Tetragonal LiZnCdGaSe4 from first principles

This crystal was modelled from LiZn2GaSe4 (I-42m; itself a constructed crystal) by replacing 50% of the Zn by Cd in an ordered pattern.

We optimised the atoms and lattice with plane-wave PBEsol in GPAW, keeping the symmetry. For comparison we relaxed it with the hybrid HSE06 (VASP) and PBEsol+U (VASP; U = 7.5 eV on Zn d).

Computing times, on virtual CPUs of a shared Intel Xeon server
Method | k-points | One run
PBEsol (GPAW) | 6×6×6 | 2.1 min on 2 CPUs
PBEsol+U (VASP) | 6×6×6 | not given
r2SCAN (GPAW) | 6×6×6 | 4.1 min on 6 CPUs
TASK (VASP) | 6×6×6 | not given
HSE06 (VASP) | 3×3×3 | not given
One run is the wall time to compute the 8-atom cell from scratch, at fixed geometry with those k-points, plus any analysis of its bands, orbitals and charges, which differs between methods. Semilocal runs correct the energies, forces and stresses of HSE06 (VASP) for a coarse k-mesh, and a single run's time leaves them out.

The HSE06 k-mesh is coarse, which can put its gap about 0.05 eV off.

The crystal is tetragonal (I-4). Its primitive cell in fractional coordinates:
a, b, c = 6.974, 6.974, 6.974 Å; α, β, γ = 130.24°, 130.24°, 73.03°
Li 0 0 0
Cd 0.25 0.75 0.5
Zn 0.75 0.25 0.5
Ga 0.5 0.5 0
Se 0.1236 0.6085 0.9731
Se 0.3915 0.3646 0.5151
Se 0.6354 0.1505 0.0269
Se 0.8495 0.8764 0.4849

At 0 K, PBEsol finds no imaginary vibration at the zone centre.

Property | Method and value
Band gap (eV) | PBEsol gives 1.47, HSE06 gives 2.52, PBEsol+U gives 1.59
Formation energy (eV/atom) | PBEsol gives −0.748, HSE06 gives −0.928
Volume per atom (Å³) | PBEsol gives 24.13, HSE06 gives 24.67, PBEsol+U gives 23.82
Bulk modulus (GPa) | PBEsol gives 48
Harmonic-mean electron mass (m_e) | PBEsol gives 0.139, HSE06 gives 0.172, PBEsol+U gives 0.146
Harmonic-mean hole mass (m_e) | PBEsol gives 0.38, HSE06 gives 0.38, PBEsol+U gives 0.38

In PBEsol the gap is direct; the valence edge is mainly Se p. TASK in the program VASP disagrees on the harmonic-mean hole mass, giving 0.58 m_e. The hybrid DD-PBE0 in the program VASP has no result, as it needs a permittivity, and no sound one was reached.